Relaxed structures from a DFT study of gaseous CuMe2; name: dimethylcopper

They can include metastable forms and fragments. An ion may have rearranged or come apart. Learned potentials proposed many of the starting structures.

The neutral form of CuMe2 (2 C, 1 Cu and 6 H atoms, doublet), relaxed in ωB97X-D3(BJ):
9
pbc="F F F"
Cu 0.311 -0.487 -0.586
C 0.221 1.395 -1.04
H 0.824 1.964 -0.332
H -0.818 1.722 -1.011
H 0.625 1.495 -2.053
C -0.222 -1.393 1.042
H 0.364 -1.006 1.876
H -0.018 -2.459 0.893
H -1.287 -1.23 1.211

The cation of CuMe2 (2 C, 1 Cu and 6 H atoms, charge +1, singlet), relaxed in ωB97X-D3(BJ):
9
pbc="F F F"
Cu 0.711 -1.15 -1.366
C 0.061 0.751 -0.286
H 1.038 1.193 -0.084
H -0.699 1.508 -0.096
H -0.044 0.62 -1.397
C -0.224 -0.488 0.597
H -0.122 -0.21 1.646
H 0.508 -1.338 0.534
H -1.229 -0.886 0.451

The anion of CuMe2 (2 C, 1 Cu and 6 H atoms, charge -1, singlet), relaxed in ωB97X-D3(BJ):
9
pbc="F F F"
Cu 0.003 -0.001 0
C 0.253 1.57 -1.168
H 0.932 2.318 -0.726
H -0.694 2.094 -1.378
H 0.683 1.301 -2.147
C -0.253 -1.57 1.168
H 0.332 -1.5 2.1
H 0.051 -2.511 0.681
H -1.305 -1.702 1.47
